Relaxed structures: P63/mmc Ti(0001) on Cmcm BaCu4S3(021)

13 cells of Ti(0001) on 2 of BaCu4S3(021), with [4-510] along [100]; the film is strained by +3.8% and −3.3% in the plane and −0.6% along its normal. The learned potential PET-MAD placed the film on the substrate, for up to three pairs of terminations. DFT then relaxed up to 6 Å on each side of the interface, with the rest of the substrate held and the rest of the film rigid, and the same atoms of each slab alone.

The interface (Ba16Cu64S48Ti65), relaxed in r2SCAN+rVV10:
193
Lattice="-7.8541 0 0 1.9635 -12.3515 0 0 0 46.08" pbc="T T F"
S -3.92 -9.169 6.713
S 0.007 -9.169 6.713
S -3.932 -2.307 6.788
S -0.005 -2.307 6.788
Cu -3.934 -4.703 7.139
Cu -0.007 -4.703 7.139
Cu -5.898 -3.233 7.2
Cu -1.971 -3.233 7.2
Ba -3.929 -12.285 7.597
Ba -0.002 -12.285 7.597
Cu -5.884 -9.18 7.701
Cu -1.957 -9.18 7.701
Cu -3.928 -7.162 7.71
Cu -0.001 -7.162 7.71
S -5.897 -5.596 7.888
S -1.97 -5.596 7.888
Cu -3.92 -9.165 9.285
Cu 0.007 -9.165 9.285
S -5.895 -10.813 9.6
S -1.968 -10.813 9.6
Cu -5.89 -7.221 9.598
Cu -1.963 -7.221 9.598
S -5.895 -1.735 10.2
S -1.968 -1.735 10.2
Ba -3.931 -4.155 10.315
Ba -0.004 -4.155 10.315
Cu -3.934 -0.614 10.488
Cu -0.006 -0.614 10.488
S -3.928 -7.443 10.724
S 0 -7.443 10.724
Cu -3.937 -11.136 10.916
Cu -0.01 -11.136 10.916
Cu -5.891 -1.071 12.374
Cu -1.964 -1.071 12.374
S -5.891 -4.951 12.518
S -1.963 -4.951 12.518
Cu -5.891 -11.78 12.866
Cu -1.963 -11.78 12.866
S -3.927 -10.707 13.11
S 0 -10.707 13.11
Ba -5.891 -8.22 13.149
Ba -1.963 -8.22 13.149
Cu -3.927 -5.078 13.611
Cu 0 -5.078 13.611
Cu -5.891 -3.099 13.808
Cu -1.963 -3.099 13.808
S -3.927 -1.594 13.785
S 0 -1.594 13.785
S -3.927 -6.664 15.348
S 0 -6.664 15.348
Cu -5.891 -5.159 15.324
Cu -1.963 -5.159 15.324
Cu -3.927 -3.18 15.521
Cu 0 -3.18 15.521
S -5.891 -9.902 16.022
S -1.963 -9.902 16.022
Ba -5.891 -0.038 15.983
Ba -1.963 -0.038 15.983
Cu -3.927 -8.829 16.266
Cu 0 -8.829 16.266
S -5.891 -3.307 16.615
S -1.963 -3.307 16.615
Cu -5.891 -7.186 16.759
Cu -1.963 -7.186 16.759
Cu -5.891 -9.301 18.198
Cu -1.964 -9.301 18.198
S -3.927 -0.829 18.342
S 0 -0.829 18.342
Cu -3.927 -7.658 18.691
Cu 0 -7.658 18.691
S -5.891 -6.585 18.935
S -1.963 -6.585 18.935
Ba -3.927 -4.098 18.973
Ba 0 -4.098 18.973
Cu -5.891 -0.956 19.435
Cu -1.963 -0.956 19.435
Cu -5.891 -11.328 19.633
Cu -1.963 -11.328 19.633
S -3.927 -9.824 19.609
S 0 -9.824 19.609
Cu -3.927 -1.037 21.148
Cu 0 -1.037 21.148
S -5.891 -2.542 21.172
S -1.963 -2.542 21.172
Cu -3.927 -11.41 21.346
Cu 0 -11.41 21.346
Ba -5.891 -8.268 21.808
Ba -1.963 -8.268 21.808
S -3.927 -5.78 21.846
S 0 -5.78 21.846
Cu -5.891 -4.707 22.09
Cu -1.963 -4.707 22.09
S -5.891 -11.537 22.439
S -1.963 -11.537 22.439
Cu -3.927 -3.064 22.583
Cu 0 -3.064 22.583
Cu 0.047 -5.485 24.051
S 0.027 -8.991 24.307
S -3.92 -8.825 24.347
Cu -3.881 -6.494 24.304
Cu -5.891 -3.375 24.349
Cu -1.919 -3.344 24.372
Ba -3.89 -12.1 24.742
S -3.921 -2.235 24.653
S 0.031 -2.172 24.659
Ba -0.036 -12.151 24.765
S -5.827 -5.562 25.201
S -1.936 -5.521 25.188
Cu -1.958 -8.862 25.443
Cu -5.837 -9.274 25.467
Cu 0.258 -7.468 25.952
Cu -5.184 -7.173 26.72
S -5.92 -11.302 26.949
Ba 0.096 -3.994 27.05
S -2.041 -10.732 27.11
Cu -1.903 -6.754 27.104
Ba -3.835 -3.997 27.052
Cu -0.911 -8.814 27.792
Cu -3.52 -8.481 27.949
Cu -5.919 -9.128 28.021
Cu -4.096 -11.007 28.228
Cu 0.643 -7.113 28.334
Cu -3.653 -0.167 28.437
S -5.531 -1.693 28.479
S -1.915 -1.691 28.507
Cu 0.31 -10.85 28.551
S -5.761 -5.321 29.047
S -1.849 -5.081 29.22
Ti -7.671 -0.685 29.174
Ti -2.211 -10.148 29.757
Ti -2.046 -7.383 29.804
Ti -5.028 -7.606 29.964
Ti 0.181 -8.801 30.343
Ti -6.258 -3.156 30.301
Ti -3.639 -2.109 30.32
Ti -5.429 -10.461 30.378
Ti -1.061 -3.08 30.394
Ti -5.326 -0.033 30.489
Ti -0.247 -12.187 30.645
Ti 0.234 -5.723 30.553
Ti -3.931 -5.088 30.608
Ti -6.98 -1.24 32.228
Ti -3.278 -7.739 32.38
Ti -1.149 -9.848 32.512
Ti -3.95 -10.586 32.635
Ti -6.052 -8.737 32.586
Ti -4.67 -3.054 32.621
Ti -1.846 -2.024 32.643
Ti 1.189 -11.47 32.706
Ti -0.467 -7.032 32.693
Ti -5.446 -5.99 32.66
Ti -2.306 -4.956 32.664
Ti 0.375 -3.978 32.659
Ti -3.823 -0.301 32.742
Ti -0.708 -11.448 34.885
Ti -5.693 -10.498 34.885
Ti -2.823 -9.547 34.885
Ti 0.047 -8.597 34.885
Ti -4.938 -7.647 34.885
Ti -2.068 -6.697 34.885
Ti 0.802 -5.747 34.885
Ti -4.182 -4.797 34.885
Ti -1.313 -3.847 34.885
Ti -6.297 -2.897 34.885
Ti -3.427 -1.947 34.885
Ti -0.557 -0.996 34.885
Ti -5.542 -0.046 34.885
Ti 1.039 -11.614 37.225
Ti -3.946 -10.664 37.225
Ti -1.076 -9.714 37.225
Ti -6.06 -8.764 37.225
Ti -3.19 -7.814 37.225
Ti -0.321 -6.864 37.225
Ti -5.305 -5.914 37.225
Ti -2.435 -4.963 37.225
Ti 0.435 -4.013 37.225
Ti -4.55 -3.063 37.225
Ti -1.68 -2.113 37.225
Ti -6.664 -1.163 37.225
Ti -3.794 -0.213 37.225
Ti -3.544 -12.349 39.39
Ti -0.674 -11.399 39.39
Ti -5.659 -10.449 39.39
Ti -2.789 -9.499 39.39
Ti 0.081 -8.549 39.39
Ti -4.904 -7.599 39.39
Ti -2.034 -6.649 39.39
Ti 0.836 -5.699 39.39
Ti -4.148 -4.748 39.39
Ti -1.279 -3.798 39.39
Ti -6.263 -2.848 39.39
Ti -3.393 -1.898 39.39
Ti -0.523 -0.948 39.39

The strained slab of P63/mmc Ti(0001) alone (Ti65), relaxed in r2SCAN+rVV10:
65
Lattice="-7.8541 0 0 1.9635 -12.3515 0 0 0 22.4" pbc="T T F"
Ti -0.737 -11.411 6.707
Ti -5.72 -10.461 6.704
Ti -2.849 -9.51 6.699
Ti 0.017 -8.561 6.704
Ti -4.968 -7.611 6.709
Ti -2.096 -6.662 6.707
Ti 0.775 -5.708 6.7
Ti -4.211 -4.759 6.701
Ti -1.342 -3.812 6.709
Ti -6.324 -2.861 6.706
Ti -3.454 -1.909 6.701
Ti -0.585 -0.958 6.701
Ti -5.572 -0.01 6.705
Ti 0.958 -11.591 8.859
Ti -4.025 -10.638 8.857
Ti -1.161 -9.689 8.859
Ti -6.146 -8.743 8.861
Ti -3.272 -7.794 8.86
Ti -0.399 -6.837 8.857
Ti -5.387 -5.886 8.858
Ti -2.521 -4.942 8.861
Ti 0.353 -3.992 8.861
Ti -4.628 -3.038 8.858
Ti -1.762 -2.086 8.858
Ti -6.748 -1.139 8.859
Ti -3.878 -0.192 8.86
Ti -0.769 -11.435 11.201
Ti -5.754 -10.485 11.201
Ti -2.884 -9.535 11.201
Ti -0.014 -8.585 11.201
Ti -4.998 -7.634 11.201
Ti -2.129 -6.684 11.201
Ti 0.741 -5.734 11.201
Ti -4.243 -4.784 11.201
Ti -1.373 -3.834 11.201
Ti -6.358 -2.884 11.201
Ti -3.488 -1.934 11.201
Ti -0.618 -0.984 11.201
Ti -5.603 -0.033 11.201
Ti 0.978 -11.601 13.542
Ti -4.006 -10.651 13.542
Ti -1.136 -9.701 13.542
Ti -6.121 -8.751 13.542
Ti -3.251 -7.801 13.542
Ti -0.381 -6.851 13.542
Ti -5.366 -5.901 13.542
Ti -2.496 -4.951 13.542
Ti 0.374 -4 13.542
Ti -4.61 -3.05 13.542
Ti -1.741 -2.1 13.542
Ti -6.725 -1.15 13.542
Ti -3.855 -0.2 13.542
Ti -3.605 -12.336 15.707
Ti -0.735 -11.386 15.707
Ti -5.72 -10.436 15.707
Ti -2.85 -9.486 15.707
Ti 0.02 -8.536 15.707
Ti -4.964 -7.586 15.707
Ti -2.095 -6.636 15.707
Ti 0.775 -5.686 15.707
Ti -4.209 -4.736 15.707
Ti -1.339 -3.785 15.707
Ti -6.324 -2.835 15.707
Ti -3.454 -1.885 15.707
Ti -0.584 -0.935 15.707

The interface (Ba16Cu64S48Ti65), relaxed in r2SCAN+rVV10:
193
Lattice="-7.8541 0 0 1.9635 -12.3515 0 0 0 46.08" pbc="T T F"
S -5.889 -10.34 6.692
S -1.962 -10.34 6.692
Cu -3.926 -9.207 6.853
Cu 0.001 -9.207 6.853
Cu -5.89 -7.749 6.914
Cu -1.963 -7.749 6.914
S -5.886 -1.405 7.117
S -1.959 -1.405 7.117
Cu -3.923 -0.236 7.207
Cu 0.004 -0.236 7.207
S -3.925 -6.952 7.453
S 0.002 -6.952 7.453
Ba -3.923 -3.715 7.713
Ba 0.004 -3.715 7.713
Cu -3.923 -11.272 8.095
Cu 0.004 -11.272 8.095
Cu -5.886 -1.092 9.352
Cu -1.959 -1.092 9.352
S -5.886 -4.945 9.67
S -1.959 -4.945 9.67
Cu -5.889 -11.773 9.913
Cu -1.962 -11.773 9.913
Ba -5.889 -8.207 10.187
Ba -1.962 -8.207 10.187
S -3.925 -10.665 10.253
S 0.002 -10.665 10.253
Cu -3.924 -5.116 10.741
Cu 0.003 -5.116 10.741
S -3.926 -1.608 10.759
S 0.001 -1.608 10.759
Cu -5.901 -3.048 10.888
Cu -1.974 -3.048 10.888
S -3.927 -6.664 12.411
S 0 -6.664 12.411
Cu -5.891 -5.159 12.388
Cu -1.963 -5.159 12.388
Cu -3.927 -3.18 12.585
Cu 0 -3.18 12.585
Ba -5.891 -0.038 13.047
Ba -1.963 -0.038 13.047
S -5.891 -9.902 13.085
S -1.963 -9.902 13.085
Cu -3.927 -8.829 13.329
Cu 0 -8.829 13.329
S -5.891 -3.307 13.678
S -1.963 -3.307 13.678
Cu -5.891 -7.186 13.822
Cu -1.963 -7.186 13.822
Cu -5.891 -9.301 15.261
Cu -1.964 -9.301 15.261
S -3.927 -0.829 15.405
S 0 -0.829 15.405
Cu -3.927 -7.658 15.754
Cu 0 -7.658 15.754
S -5.891 -6.585 15.998
S -1.963 -6.585 15.998
Ba -3.927 -4.098 16.037
Ba 0 -4.098 16.037
Cu -5.891 -0.956 16.499
Cu -1.963 -0.956 16.499
Cu -5.891 -11.328 16.696
Cu -1.963 -11.328 16.696
S -3.927 -9.824 16.672
S 0 -9.824 16.672
S -5.891 -2.542 18.235
S -1.963 -2.542 18.235
Cu -3.927 -1.037 18.212
Cu 0 -1.037 18.212
Cu -3.927 -11.41 18.409
Cu 0 -11.41 18.409
Ba -5.891 -8.268 18.871
Ba -1.963 -8.268 18.871
S -3.927 -5.78 18.91
S 0 -5.78 18.91
Cu -5.891 -4.707 19.154
Cu -1.963 -4.707 19.154
S -5.891 -11.537 19.502
S -1.963 -11.537 19.502
Cu -3.927 -3.064 19.646
Cu 0 -3.064 19.646
Cu -3.927 -5.179 21.086
Cu 0 -5.179 21.086
S -3.927 -9.059 21.23
S 0 -9.059 21.23
Cu -5.891 -3.536 21.578
Cu -1.963 -3.536 21.578
S -3.927 -2.463 21.822
S 0 -2.463 21.822
Ba -3.927 -12.328 21.861
Ba 0 -12.328 21.861
Cu -5.891 -9.185 22.323
Cu -1.963 -9.185 22.323
Cu -3.927 -7.206 22.52
Cu 0 -7.206 22.52
S -5.891 -5.702 22.497
S -1.963 -5.702 22.497
S -2.038 -10.837 24.036
Cu -3.992 -9.506 24.096
Cu -5.879 -7.254 24.125
Cu -2.051 -7.259 24.127
S -5.903 -10.822 24.223
Cu -0.054 -9.751 24.272
Ba 0.076 -4.177 24.745
S -5.752 -1.833 24.717
Ba -3.772 -4.177 24.777
S -0.058 -7.586 24.969
Cu -7.581 -0.575 25.017
Cu -3.811 -0.633 25.139
S -3.961 -7.515 25.181
S -1.781 -1.58 25.326
Cu -3.522 -11.342 25.842
Cu 0.154 -11.647 26.035
S -5.757 -5.202 26.9
Cu -5.671 -1.271 26.885
Ba -1.979 -8.66 27.125
Ba -6.121 -8.27 27.197
S -1.667 -5.294 27.195
Cu -1.94 -11.905 27.709
Cu -1.802 -1.225 27.679
Cu -4.262 -11.689 28.163
Cu -3.758 -5.82 28.247
S 0.1 -11.012 28.297
Cu -2.515 -3.552 28.264
S -3.962 -1.879 28.45
S -7.509 -1.296 28.435
Cu 0.353 -5.298 28.46
Cu -5.338 -3.888 28.641
S -4.305 -9.613 28.959
Ti -1.846 -5.365 29.934
Ti 1.696 -11.865 30.199
Ti -5.828 -1.407 30.238
Ti -0.88 -2.485 30.25
Ti -3.097 -0.365 30.26
Ti -0.545 -9.858 30.366
Ti -2.822 -8.011 30.428
Ti 0.119 -7.067 30.547
Ti -4.848 -6.051 30.515
Ti -3.241 -10.883 30.598
Ti -3.786 -3.356 30.573
Ti -5.678 -8.874 30.711
Ti -6.79 -4.277 30.732
Ti -1.512 -0.704 32.501
Ti -4.594 -12.054 32.608
Ti 1.134 -10.244 32.64
Ti -2.986 -6.229 32.586
Ti -2.043 -3.462 32.621
Ti -7.205 -2.42 32.632
Ti -4.333 -1.496 32.605
Ti -1.583 -11.121 32.685
Ti -3.77 -9.113 32.729
Ti -0.949 -8.305 32.656
Ti -0.258 -5.441 32.75
Ti -5.959 -7.16 32.765
Ti -5.08 -4.402 32.795
Ti 1.63 -11.831 34.967
Ti -3.354 -10.881 34.967
Ti -0.484 -9.931 34.967
Ti -5.469 -8.98 34.967
Ti -2.599 -8.03 34.967
Ti 0.271 -7.08 34.967
Ti -4.713 -6.13 34.967
Ti -1.844 -5.18 34.967
Ti -6.828 -4.23 34.967
Ti -3.958 -3.28 34.967
Ti -1.088 -2.33 34.967
Ti -6.073 -1.38 34.967
Ti -3.203 -0.429 34.967
Ti -4.476 -11.997 37.308
Ti -1.607 -11.047 37.308
Ti 1.263 -10.097 37.308
Ti -3.721 -9.147 37.308
Ti -0.851 -8.197 37.308
Ti -5.836 -7.247 37.308
Ti -2.966 -6.297 37.308
Ti -0.096 -5.347 37.308
Ti -5.081 -4.396 37.308
Ti -2.211 -3.446 37.308
Ti -7.195 -2.496 37.308
Ti -4.325 -1.546 37.308
Ti -1.456 -0.596 37.308
Ti 1.664 -11.782 39.472
Ti -3.32 -10.832 39.472
Ti -0.45 -9.882 39.472
Ti -5.435 -8.932 39.472
Ti -2.565 -7.982 39.472
Ti 0.305 -7.032 39.472
Ti -4.679 -6.082 39.472
Ti -1.81 -5.131 39.472
Ti -6.794 -4.181 39.472
Ti -3.924 -3.231 39.472
Ti -1.054 -2.281 39.472
Ti -6.039 -1.331 39.472
Ti -3.169 -0.381 39.472
